Relaxed structures from a DFT study of the fcc Cu(111) / L12 Zr3Al(111) junction

They can include metastable forms and reference structures, such as a clean host or a free molecule. Learned potentials proposed many of the starting structures, and made any amorphous part.

The stack (15 Al, 93 Cu and 45 Zr atoms), relaxed in r2SCAN under constraints:
153
Lattice="10.8717 0 0 -5.4359 9.4152 0 0 0 34" pbc="T T F"
Cu 9.441 0.165 6.5
Cu 5.15 0.661 6.5
Cu 0.858 1.156 6.5
Cu 7.439 1.652 6.5
Cu 3.147 2.147 6.5
Cu -1.144 2.643 6.5
Cu 5.436 3.138 6.5
Cu 1.144 3.634 6.5
Cu 7.725 4.129 6.5
Cu 3.433 4.625 6.5
Cu -0.858 5.121 6.5
Cu 5.722 5.616 6.5
Cu 1.43 6.112 6.5
Cu -2.861 6.607 6.5
Cu 3.719 7.103 6.5
Cu -0.572 7.598 6.5
Cu 6.008 8.094 6.5
Cu 1.717 8.589 6.5
Cu -2.575 9.085 6.5
Cu 8.011 0.33 8.584
Cu 3.719 0.826 8.584
Cu -0.572 1.321 8.584
Cu 6.008 1.817 8.584
Cu 1.717 2.312 8.584
Cu 8.297 2.808 8.584
Cu 4.005 3.304 8.584
Cu -0.286 3.799 8.584
Cu 6.294 4.295 8.584
Cu 2.003 4.79 8.584
Cu -2.289 5.286 8.584
Cu 4.291 5.781 8.584
Cu 0 6.277 8.584
Cu 6.58 6.772 8.584
Cu 2.289 7.268 8.584
Cu -2.003 7.763 8.584
Cu 4.578 8.259 8.584
Cu 0.286 8.754 8.584
Cu -4.005 9.25 8.584
Cu 10.868 0 10.595
Cu 8.857 1.506 10.644
Cu 0.29 2.49 10.644
Cu 5.145 6.932 10.626
Cu 3.13 8.423 10.621
Cu 6.568 0.507 10.655
Cu 2.297 0.993 10.654
Cu 4.575 1.989 10.671
Cu 6.857 2.984 10.669
Cu 2.58 3.472 10.675
Cu -1.711 3.969 10.666
Cu 4.864 4.458 10.668
Cu 0.576 4.962 10.678
Cu 7.149 5.45 10.659
Cu 2.854 5.943 10.665
Cu -1.432 6.435 10.68
Cu 0.846 7.435 10.671
Cu -3.416 7.925 10.653
Cu -1.148 8.921 10.68
Cu 9.445 0.167 12.634
Cu 5.991 8.116 12.645
Cu 0.819 1.122 12.653
Cu 7.426 1.677 12.742
Cu -1.113 2.629 12.747
Cu 7.726 4.146 12.742
Cu 5.703 5.646 12.735
Cu 3.724 7.147 12.703
Cu 1.712 8.633 12.714
Cu 5.127 0.681 12.762
Cu 3.131 2.141 12.773
Cu 5.428 3.147 12.791
Cu 1.155 3.624 12.761
Cu 3.448 4.633 12.764
Cu -0.845 5.11 12.789
Cu 1.441 6.146 12.784
Cu -2.895 6.596 12.765
Cu -0.607 7.596 12.775
Cu -2.616 9.101 12.789
Cu 8.304 0.469 14.732
Cu 1.557 1.952 14.744
Cu 8.397 2.863 14.752
Cu 6.258 4.423 14.829
Cu 2.055 4.778 14.814
Cu 4.226 5.918 14.801
Cu 6.356 7.048 14.786
Cu 2.408 7.491 14.818
Cu -2.162 7.751 14.817
Cu 0.324 8.775 14.8
Cu 5.334 9.335 14.751
Cu 3.729 0.745 14.899
Cu 6.093 1.836 14.922
Cu 3.967 3.205 14.903
Cu -0.181 3.726 14.906
Cu -2.265 5.284 14.909
Cu 0.032 6.277 14.918
Al 4.518 7.862 16.756
Zr 1.798 0.004 16.863
Zr -0.811 1.628 16.865
Al 4.578 1.623 17.07
Zr 1.856 3.135 17.081
Zr 7.268 3.21 17.132
Zr 4.615 4.727 17.138
Al -0.865 4.765 17.062
Zr -3.597 6.248 17.131
Zr 1.819 6.334 17.129
Zr -0.831 7.856 17.126
Zr 1.782 9.414 17.107
Al 0.925 1.559 19.43
Zr 3.609 0.015 19.491
Zr 9.1 0.029 19.452
Zr -1.759 3.114 19.505
Zr 3.656 6.302 19.53
Zr -4.506 7.875 19.479
Al 0.936 7.871 19.545
Zr 6.359 1.58 19.563
Zr 3.645 3.164 19.566
Zr 0.946 4.719 19.55
Al 6.375 4.725 19.555
Zr -1.784 6.286 19.565
Zr 0.034 0.03 22.002
Zr 5.456 0.011 22.039
Zr 2.737 1.584 22.023
Al 8.191 1.578 22.032
Zr 0.035 3.143 22.027
Zr -2.683 4.714 22.044
Al 2.751 4.731 22.05
Zr 5.477 6.299 22.036
Al -2.697 7.868 22.034
Zr 2.752 7.873 22.027
Zr 5.472 3.165 22.057
Zr 0.038 6.301 22.053
Zr 1.842 0.017 24.549
Zr 7.278 0.017 24.549
Zr -0.875 1.587 24.549
Al 4.56 1.587 24.549
Zr 1.842 3.156 24.549
Zr 7.278 3.156 24.549
Al -0.875 4.725 24.549
Zr 4.56 4.725 24.549
Zr -3.593 6.294 24.549
Zr 1.842 6.294 24.549
Zr -0.875 7.863 24.549
Al 4.56 7.863 24.549
Zr 3.654 0.017 27.059
Zr 9.09 0.017 27.059
Al 0.937 1.587 27.059
Zr 6.372 1.587 27.059
Zr -1.781 3.156 27.059
Zr 3.654 3.156 27.059
Zr 0.937 4.725 27.059
Al 6.372 4.725 27.059
Zr -1.781 6.294 27.059
Zr 3.654 6.294 27.059
Zr -4.499 7.863 27.059
Al 0.937 7.863 27.059

The stack (15 Al, 92 Cu and 45 Zr atoms), relaxed in r2SCAN under constraints:
152
Lattice="10.8717 0 0 -5.4359 9.4152 0 0 0 34" pbc="T T F"
Cu 9.441 0.165 6.5
Cu 5.15 0.661 6.5
Cu 0.858 1.156 6.5
Cu 7.439 1.652 6.5
Cu 3.147 2.147 6.5
Cu -1.144 2.643 6.5
Cu 5.436 3.138 6.5
Cu 1.144 3.634 6.5
Cu 7.725 4.129 6.5
Cu 3.433 4.625 6.5
Cu -0.858 5.121 6.5
Cu 5.722 5.616 6.5
Cu 1.43 6.112 6.5
Cu -2.861 6.607 6.5
Cu 3.719 7.103 6.5
Cu -0.572 7.598 6.5
Cu 6.008 8.094 6.5
Cu 1.717 8.589 6.5
Cu -2.575 9.085 6.5
Cu 8.011 0.33 8.584
Cu 3.719 0.826 8.584
Cu -0.572 1.321 8.584
Cu 6.008 1.817 8.584
Cu 1.717 2.312 8.584
Cu 8.297 2.808 8.584
Cu 4.005 3.304 8.584
Cu -0.286 3.799 8.584
Cu 6.294 4.295 8.584
Cu 2.003 4.79 8.584
Cu -2.289 5.286 8.584
Cu 4.291 5.781 8.584
Cu 0 6.277 8.584
Cu 6.58 6.772 8.584
Cu 2.289 7.268 8.584
Cu -2.003 7.763 8.584
Cu 4.578 8.259 8.584
Cu 0.286 8.754 8.584
Cu -4.005 9.25 8.584
Cu 6.586 0.495 10.637
Cu 4.58 1.991 10.619
Cu 6.871 2.978 10.647
Cu 2.565 3.47 10.617
Cu 4.865 4.463 10.62
Cu 7.157 5.466 10.637
Cu 0.001 0.006 10.679
Cu 2.278 0.987 10.671
Cu 8.873 1.482 10.662
Cu 0.276 2.483 10.67
Cu -1.712 3.966 10.662
Cu 0.568 4.963 10.663
Cu 2.856 5.96 10.662
Cu -1.432 6.445 10.666
Cu 5.152 6.952 10.667
Cu 0.851 7.436 10.669
Cu -3.431 7.942 10.684
Cu 3.149 8.419 10.667
Cu -1.149 8.922 10.664
Cu 5.157 0.712 12.675
Cu 7.434 1.675 12.726
Cu 3.178 2.16 12.675
Cu 5.445 3.153 12.738
Cu 1.18 3.651 12.717
Cu 7.714 4.159 12.708
Cu 3.446 4.611 12.664
Cu 5.697 5.593 12.679
Cu 1.693 8.624 12.731
Cu 9.417 0.155 12.76
Cu 0.85 1.205 12.785
Cu -1.185 2.655 12.777
Cu -0.868 5.123 12.764
Cu 1.417 6.127 12.759
Cu -2.879 6.605 12.752
Cu 3.73 7.08 12.799
Cu -0.598 7.607 12.766
Cu 6.017 8.114 12.789
Cu -2.542 9.121 12.82
Cu -0.676 1.324 14.844
Cu 4.59 1.954 14.796
Cu 2.077 2.426 14.823
Cu 6.993 3.043 14.775
Cu -0.124 3.74 14.762
Cu 4.76 4.482 14.794
Cu 2.261 4.91 14.774
Cu 6.41 6.518 14.767
Cu 2.217 7.393 14.772
Cu 0.038 8.963 14.753
Cu -3.962 9.358 14.827
Cu 7.833 0.498 14.864
Cu -2.332 5.07 14.862
Cu -0.046 6.283 14.878
Cu -2.154 7.637 14.881
Cu 4.552 8.264 14.886
Zr 3.629 0.158 16.84
Al 3.592 3.249 16.827
Zr 9.061 3.074 16.856
Zr 3.78 6.307 16.853
Zr 6.291 1.543 16.981
Zr 6.393 4.763 16.976
Al -1.775 6.317 17.012
Al 3.638 9.408 16.983
Zr 0.848 1.653 17.07
Zr 0.868 4.735 17.077
Zr -4.498 7.882 17.067
Zr 0.869 7.902 17.065
Al 5.398 0.048 19.429
Zr 2.693 1.609 19.431
Zr 8.113 1.607 19.432
Zr 5.404 3.179 19.439
Zr 8.138 4.726 19.43
Zr 2.704 4.767 19.43
Al 5.43 6.301 19.426
Zr 2.709 7.843 19.442
Zr -2.719 7.912 19.442
Zr 10.842 0.034 19.506
Al -0.046 3.181 19.454
Zr -0.023 6.318 19.538
Zr -3.613 6.315 21.947
Al 1.811 0.041 21.971
Zr 7.254 0.035 21.951
Zr -0.911 1.618 21.973
Zr 4.534 1.598 21.957
Zr 1.817 3.178 21.953
Al 7.237 3.174 21.96
Zr -0.911 4.724 21.975
Zr 4.535 4.753 21.957
Al 1.816 6.31 21.977
Zr -0.907 7.904 21.976
Zr 4.535 7.865 21.972
Zr 3.616 0.037 24.479
Al 9.052 0.037 24.479
Zr 0.898 1.606 24.479
Zr 6.334 1.606 24.479
Zr -1.82 3.175 24.479
Al 3.616 3.175 24.479
Zr 0.898 4.745 24.479
Zr 6.334 4.745 24.479
Al -1.82 6.314 24.479
Zr 3.616 6.314 24.479
Zr -4.538 7.883 24.479
Zr 0.898 7.883 24.479
Zr -0.008 0.037 26.989
Al 5.428 0.037 26.989
Zr 2.71 1.606 26.989
Zr 8.146 1.606 26.989
Al -0.008 3.175 26.989
Zr 5.428 3.175 26.989
Zr -2.726 4.745 26.989
Zr 2.71 4.745 26.989
Zr -0.008 6.314 26.989
Al 5.428 6.314 26.989
Zr -2.726 7.883 26.989
Zr 2.71 7.883 26.989

The stack (15 Al, 95 Cu and 45 Zr atoms, net moment 6.6 μB), relaxed in r2SCAN under constraints:
155
Lattice="10.8717 0 0 -5.4359 9.4152 0 0 0 34" pbc="T T F"
Cu 9.441 0.165 6.5
Cu 5.15 0.661 6.5
Cu 0.858 1.156 6.5
Cu 7.439 1.652 6.5
Cu 3.147 2.147 6.5
Cu -1.144 2.643 6.5
Cu 5.436 3.138 6.5
Cu 1.144 3.634 6.5
Cu 7.725 4.129 6.5
Cu 3.433 4.625 6.5
Cu -0.858 5.121 6.5
Cu 5.722 5.616 6.5
Cu 1.43 6.112 6.5
Cu -2.861 6.607 6.5
Cu 3.719 7.103 6.5
Cu -0.572 7.598 6.5
Cu 6.008 8.094 6.5
Cu 1.717 8.589 6.5
Cu -2.575 9.085 6.5
Cu 8.011 0.33 8.584
Cu 3.719 0.826 8.584
Cu -0.572 1.321 8.584
Cu 6.008 1.817 8.584
Cu 1.717 2.312 8.584
Cu 8.297 2.808 8.584
Cu 4.005 3.304 8.584
Cu -0.286 3.799 8.584
Cu 6.294 4.295 8.584
Cu 2.003 4.79 8.584
Cu -2.289 5.286 8.584
Cu 4.291 5.781 8.584
Cu 0 6.277 8.584
Cu 6.58 6.772 8.584
Cu 2.289 7.268 8.584
Cu -2.003 7.763 8.584
Cu 4.578 8.259 8.584
Cu 0.286 8.754 8.584
Cu -4.005 9.25 8.584
Cu 8.857 1.469 10.624
Cu 0.299 2.468 10.626
Cu 6.852 2.972 10.621
Cu -1.714 3.967 10.609
Cu 0.6 4.956 10.625
Cu 7.143 5.476 10.621
Cu -1.422 6.46 10.621
Cu -0.005 0.009 10.67
Cu 6.566 0.476 10.664
Cu 2.297 0.999 10.704
Cu 4.581 1.976 10.702
Cu 2.602 3.467 10.667
Cu 4.874 4.467 10.668
Cu 2.873 5.947 10.681
Cu 5.147 6.95 10.681
Cu 0.861 7.425 10.67
Cu -3.441 7.957 10.662
Cu 3.144 8.419 10.682
Cu -1.15 8.925 10.702
Cu -1.155 2.616 12.62
Cu 7.697 4.163 12.615
Cu -0.82 5.137 12.617
Cu 7.4 1.657 12.666
Cu 1.164 3.611 12.674
Cu -2.844 6.649 12.66
Cu 9.418 0.179 12.768
Cu 5.147 0.655 12.831
Cu 0.834 1.154 12.782
Cu 3.161 2.162 12.836
Cu 5.437 3.175 12.771
Cu 3.459 4.639 12.78
Cu 5.736 5.644 12.762
Cu 1.439 6.099 12.77
Cu 3.718 7.113 12.792
Cu -0.549 7.591 12.772
Cu 5.993 8.127 12.775
Cu 1.705 8.573 12.78
Cu -2.586 9.104 12.834
Cu 8.272 2.89 14.595
Cu -0.34 3.751 14.604
Cu -2.212 5.278 14.586
Cu 7.912 0.421 14.801
Cu 1.985 4.681 14.806
Cu 6.706 6.828 14.788
Cu 6.021 1.946 14.86
Cu 1.617 2.281 14.876
Cu 6.388 4.405 14.941
Cu 4.359 5.824 14.89
Cu 0.037 6.164 14.946
Cu 2.283 7.217 14.9
Cu -1.91 7.707 14.857
Cu 4.536 8.307 14.886
Cu 3.729 0.843 14.962
Cu -0.696 1.358 14.951
Cu 4.057 3.371 14.984
Cu 0.305 8.705 14.983
Cu -4.056 9.275 14.991
Zr -2.605 5.598 17.148
Al 0.179 0.8 17.189
Zr 5.597 0.852 17.247
Zr 8.26 2.369 17.156
Zr 0.188 3.977 17.155
Al 5.507 3.962 17.191
Zr 2.823 5.511 17.212
Zr 5.615 7.112 17.207
Al 0.159 7.177 17.188
Zr 2.843 8.735 17.209
Zr 2.831 2.424 17.251
Zr -2.586 8.661 17.25
Zr -0.774 2.415 19.64
Zr 7.388 3.978 19.637
Zr -0.776 5.544 19.636
Zr 1.955 0.829 19.697
Al 7.398 0.852 19.655
Zr 4.651 2.406 19.694
Al 1.929 3.985 19.657
Zr 4.648 5.55 19.682
Al -3.486 7.098 19.653
Zr 1.957 7.13 19.682
Zr -0.765 8.698 19.695
Zr 4.67 8.669 19.681
Al 3.76 0.839 22.201
Zr 9.193 0.844 22.176
Zr 1.038 2.413 22.18
Zr 6.485 2.409 22.178
Al -1.677 3.978 22.171
Zr 3.749 3.98 22.191
Zr 1.039 5.541 22.175
Zr 6.482 5.547 22.175
Zr -1.679 7.111 22.178
Al 3.759 7.116 22.192
Zr -4.39 8.674 22.191
Zr 1.05 8.693 22.191
Al 0.135 0.837 24.704
Zr 5.571 0.837 24.704
Zr 2.853 2.407 24.704
Zr 8.289 2.407 24.704
Zr 0.135 3.976 24.704
Al 5.571 3.976 24.704
Zr -2.583 5.545 24.704
Zr 2.853 5.545 24.704
Al 0.135 7.114 24.704
Zr 5.571 7.114 24.704
Zr -2.583 8.683 24.704
Zr 2.853 8.683 24.704
Zr 1.947 0.837 27.214
Al 7.383 0.837 27.214
Zr -0.771 2.407 27.214
Zr 4.665 2.407 27.214
Al 1.947 3.976 27.214
Zr 7.383 3.976 27.214
Zr -0.771 5.545 27.214
Zr 4.665 5.545 27.214
Al -3.489 7.114 27.214
Zr 1.947 7.114 27.214
Zr -0.771 8.683 27.214
Zr 4.665 8.683 27.214

One of the parted halves (95 Cu atoms), relaxed in r2SCAN with the first 38 atoms held:
95
Lattice="10.8717 0 0 -5.4359 9.4152 0 0 0 34" pbc="T T F"
Cu 9.441 0.165 6.5
Cu 5.15 0.661 6.5
Cu 0.858 1.156 6.5
Cu 7.439 1.652 6.5
Cu 3.147 2.147 6.5
Cu -1.144 2.643 6.5
Cu 5.436 3.138 6.5
Cu 1.144 3.634 6.5
Cu 7.725 4.129 6.5
Cu 3.433 4.625 6.5
Cu -0.858 5.121 6.5
Cu 5.722 5.616 6.5
Cu 1.43 6.112 6.5
Cu -2.861 6.607 6.5
Cu 3.719 7.103 6.5
Cu -0.572 7.598 6.5
Cu 6.008 8.094 6.5
Cu 1.717 8.589 6.5
Cu -2.575 9.085 6.5
Cu 8.011 0.33 8.584
Cu 3.719 0.826 8.584
Cu -0.572 1.321 8.584
Cu 6.008 1.817 8.584
Cu 1.717 2.312 8.584
Cu 8.297 2.808 8.584
Cu 4.005 3.304 8.584
Cu -0.286 3.799 8.584
Cu 6.294 4.295 8.584
Cu 2.003 4.79 8.584
Cu -2.289 5.286 8.584
Cu 4.291 5.781 8.584
Cu 0 6.277 8.584
Cu 6.58 6.772 8.584
Cu 2.289 7.268 8.584
Cu -2.003 7.763 8.584
Cu 4.578 8.259 8.584
Cu 0.286 8.754 8.584
Cu -4.005 9.25 8.584
Cu 10.866 0.005 10.661
Cu 6.574 0.499 10.661
Cu 2.283 0.996 10.662
Cu 8.863 1.491 10.661
Cu 4.572 1.986 10.662
Cu 0.28 2.482 10.661
Cu 6.86 2.977 10.661
Cu 2.569 3.473 10.661
Cu -1.723 3.968 10.661
Cu 4.857 4.464 10.661
Cu 0.566 4.96 10.661
Cu 7.146 5.456 10.661
Cu 2.855 5.951 10.661
Cu -1.437 6.446 10.662
Cu 5.144 6.942 10.661
Cu 0.852 7.438 10.662
Cu -3.439 7.933 10.662
Cu 3.141 8.429 10.661
Cu -1.15 8.924 10.662
Cu 9.429 0.174 12.739
Cu 5.137 0.669 12.74
Cu 0.846 1.165 12.739
Cu 7.426 1.66 12.739
Cu 3.135 2.157 12.739
Cu -1.158 2.652 12.739
Cu 5.423 3.147 12.739
Cu 1.132 3.643 12.739
Cu 7.711 4.138 12.738
Cu 3.421 4.635 12.739
Cu -0.871 5.129 12.738
Cu 5.709 5.625 12.739
Cu 1.418 6.12 12.738
Cu -2.874 6.616 12.738
Cu 3.707 7.112 12.739
Cu -0.584 7.607 12.739
Cu 5.996 8.104 12.739
Cu 1.704 8.598 12.739
Cu -2.587 9.094 12.739
Cu 7.999 0.337 14.805
Cu 3.707 0.832 14.807
Cu -0.584 1.328 14.807
Cu 5.996 1.823 14.805
Cu 1.705 2.319 14.805
Cu 8.284 2.814 14.805
Cu 3.993 3.31 14.805
Cu -0.298 3.806 14.805
Cu 6.283 4.302 14.805
Cu 1.991 4.797 14.806
Cu -2.301 5.292 14.805
Cu 4.28 5.788 14.807
Cu -0.012 6.284 14.804
Cu 6.569 6.779 14.806
Cu 2.277 7.274 14.806
Cu -2.014 7.77 14.806
Cu 4.566 8.266 14.806
Cu 0.275 8.761 14.807
Cu -4.017 9.257 14.806

One of the parted halves (15 Al and 45 Zr atoms), relaxed in r2SCAN with the first 24 atoms held:
60
Lattice="10.8717 0 0 -5.4359 9.4152 0 0 0 34" pbc="T T F"
Al 0.135 0.837 24.704
Zr 5.571 0.837 24.704
Zr 2.853 2.407 24.704
Zr 8.289 2.407 24.704
Zr 0.135 3.976 24.704
Al 5.571 3.976 24.704
Zr -2.583 5.545 24.704
Zr 2.853 5.545 24.704
Al 0.135 7.114 24.704
Zr 5.571 7.114 24.704
Zr -2.583 8.683 24.704
Zr 2.853 8.683 24.704
Zr 1.947 0.837 27.214
Al 7.383 0.837 27.214
Zr -0.771 2.407 27.214
Zr 4.665 2.407 27.214
Al 1.947 3.976 27.214
Zr 7.383 3.976 27.214
Zr -0.771 5.545 27.214
Zr 4.665 5.545 27.214
Al -3.489 7.114 27.214
Zr 1.947 7.114 27.214
Zr -0.771 8.683 27.214
Zr 4.665 8.683 27.214
Al 0.131 0.836 17.183
Al 5.568 3.974 17.183
Zr 2.82 5.486 17.249
Al 0.131 7.114 17.183
Zr -2.622 8.628 17.25
Zr 5.627 0.845 17.252
Zr 8.256 2.348 17.251
Zr 2.823 2.461 17.25
Zr 0.192 3.983 17.251
Zr -2.608 5.602 17.251
Zr 5.627 7.114 17.253
Zr 2.822 8.737 17.25
Zr 1.973 0.835 19.68
Al 7.382 0.835 19.655
Zr -0.784 2.428 19.68
Zr 4.651 2.386 19.685
Al 1.945 3.974 19.655
Zr 7.409 3.973 19.676
Zr -0.784 5.524 19.687
Zr 4.651 5.566 19.682
Al -3.49 7.113 19.655
Zr 1.973 7.111 19.678
Zr -0.785 8.705 19.677
Zr 4.651 8.662 19.683
Al 3.758 0.836 22.194
Zr 9.193 0.837 22.192
Zr 1.04 2.404 22.189
Zr 6.476 2.406 22.191
Al -1.678 3.974 22.195
Zr 3.757 3.975 22.192
Zr 1.041 5.544 22.191
Zr 6.476 5.542 22.189
Zr -1.678 7.114 22.192
Al 3.758 7.113 22.195
Zr -4.396 8.682 22.191
Zr 1.039 8.681 22.189

One of the parted halves (15 Al and 45 Zr atoms, net moment 13.6 μB), relaxed in r2SCAN with the first 24 atoms held:
60
Lattice="10.8717 0 0 -5.4359 9.4152 0 0 0 34" pbc="T T F"
Al 0.135 0.837 24.704
Zr 5.571 0.837 24.704
Zr 2.853 2.407 24.704
Zr 8.289 2.407 24.704
Zr 0.135 3.976 24.704
Al 5.571 3.976 24.704
Zr -2.583 5.545 24.704
Zr 2.853 5.545 24.704
Al 0.135 7.114 24.704
Zr 5.571 7.114 24.704
Zr -2.583 8.683 24.704
Zr 2.853 8.683 24.704
Zr 1.947 0.837 27.214
Al 7.383 0.837 27.214
Zr -0.771 2.407 27.214
Zr 4.665 2.407 27.214
Al 1.947 3.976 27.214
Zr 7.383 3.976 27.214
Zr -0.771 5.545 27.214
Zr 4.665 5.545 27.214
Al -3.489 7.114 27.214
Zr 1.947 7.114 27.214
Zr -0.771 8.683 27.214
Zr 4.665 8.683 27.214
Al 0.134 0.838 17.158
Zr 8.252 2.344 17.249
Al 5.57 3.977 17.157
Zr 2.816 5.483 17.248
Al 0.134 7.115 17.157
Zr -2.621 8.62 17.248
Zr 5.639 0.845 17.256
Zr 2.822 2.466 17.254
Zr 0.203 3.981 17.256
Zr -2.612 5.607 17.255
Zr 5.638 7.117 17.255
Zr 2.821 8.744 17.252
Zr 1.969 0.84 19.67
Al 7.383 0.84 19.652
Zr -0.782 2.427 19.671
Zr 4.656 2.394 19.678
Al 1.947 3.978 19.652
Zr 7.405 3.978 19.669
Zr -0.78 5.533 19.678
Zr 4.654 5.566 19.671
Al -3.489 7.117 19.653
Zr 1.968 7.117 19.669
Zr -0.782 8.704 19.669
Zr 4.656 8.671 19.675
Al 3.758 0.838 22.19
Zr 9.192 0.838 22.192
Zr 1.039 2.406 22.19
Zr 6.477 2.408 22.191
Al -1.678 3.976 22.191
Zr 3.757 3.976 22.193
Zr 1.041 5.546 22.192
Zr 6.475 5.544 22.189
Zr -1.679 7.116 22.193
Al 3.758 7.116 22.19
Zr -4.395 8.684 22.191
Zr 1.039 8.683 22.189
